Relaxed structures: Fm-3m Ir(111) on P42/mnm TiO2(101)

4 cells of Ir(111) on 1 of TiO2(101), with [1-21] along [010]; the film is strained by +0.7% and −2.3% in the plane and +0.5% along its normal. The learned potential PET-MAD placed the film on the substrate, for up to three pairs of terminations. DFT then relaxed up to 6 Å on each side of the interface, with the rest of the substrate held and the rest of the film rigid, and the same atoms of each slab alone.

The interface (Ir24O32Ti16), relaxed in r2SCAN+rVV10:
72
Lattice="4.5875 0 0 0 5.4581 0 0 0 46.08" pbc="T T F"
O 0.961 1.795 7.113
O 1.33 4.523 7.114
Ti 0.228 0.342 7.918
Ti 2.066 3.07 7.918
O 3.197 1.435 8.558
O 3.683 4.165 8.559
O 0.923 0.213 9.59
O 1.37 2.943 9.591
Ti 2.401 1.361 10.27
Ti 4.48 4.089 10.268
O 3.674 2.569 11.059
O 3.206 5.298 11.06
O 1.404 1.347 12.028
O 0.891 4.076 12.03
Ti 0 2.554 12.796
Ti 2.294 5.283 12.796
O 3.689 0.998 13.553
O 3.192 3.727 13.553
O 0.898 2.507 14.525
O 1.396 5.237 14.525
Ti 0 0.952 15.282
Ti 2.294 3.681 15.282
O 3.192 2.125 16.038
O 3.689 4.854 16.038
O 0.898 0.905 17.011
O 1.396 3.634 17.011
Ti 2.294 2.078 17.767
Ti 0 4.807 17.767
O 3.192 0.522 18.524
O 3.689 3.251 18.524
O 1.396 2.032 19.497
O 0.898 4.761 19.497
Ti 2.294 0.476 20.253
Ti 0 3.205 20.253
O 3.693 1.649 21.005
O 3.194 4.376 21.005
O 1.402 0.427 21.98
O 0.9 3.157 21.98
Ti 0.008 1.597 22.73
Ti 2.296 4.309 22.732
O 3.707 0.029 23.479
O 3.186 2.759 23.485
O 0.917 1.565 24.446
O 1.393 4.295 24.447
Ti 2.275 2.627 25.213
Ti 0.008 5.354 25.169
O 3.317 1.22 25.83
O 3.584 3.948 25.835
Ir 3.462 1.265 27.857
Ir 1.17 2.634 27.864
Ir 3.467 3.991 27.861
Ir 1.163 5.365 27.875
Ir 0.405 1.258 30.033
Ir 2.699 2.629 30.046
Ir 0.406 3.999 30.04
Ir 2.702 5.356 30.059
Ir 1.952 1.264 32.28
Ir 4.246 2.626 32.253
Ir 1.951 3.992 32.274
Ir 4.245 5.356 32.273
Ir 3.487 1.264 34.491
Ir 1.193 2.628 34.491
Ir 3.487 3.993 34.491
Ir 1.193 5.357 34.491
Ir 0.446 1.262 36.698
Ir 2.74 2.626 36.698
Ir 0.446 3.991 36.698
Ir 2.74 5.356 36.698
Ir 1.988 1.26 38.874
Ir 4.282 2.625 38.874
Ir 1.988 3.989 38.874
Ir 4.282 5.354 38.874

The strained slab of Fm-3m Ir(111) alone (Ir24), relaxed in r2SCAN+rVV10:
24
Lattice="4.5875 0 0 0 5.4581 0 0 0 25.6" pbc="T T F"
Ir 3.468 1.181 7.304
Ir 1.174 2.546 7.304
Ir 3.468 3.91 7.304
Ir 1.174 5.275 7.304
Ir 0.421 1.181 9.484
Ir 2.714 2.546 9.484
Ir 0.421 3.91 9.484
Ir 2.714 5.275 9.484
Ir 1.968 1.181 11.694
Ir 4.261 2.546 11.694
Ir 1.968 3.911 11.694
Ir 4.261 5.275 11.694
Ir 3.501 1.183 13.92
Ir 1.207 2.547 13.92
Ir 3.501 3.912 13.92
Ir 1.207 5.276 13.92
Ir 0.46 1.181 16.127
Ir 2.753 2.545 16.127
Ir 0.46 3.91 16.127
Ir 2.753 5.274 16.127
Ir 2.001 1.179 18.303
Ir 4.295 2.544 18.303
Ir 2.001 3.908 18.303
Ir 4.295 5.273 18.303
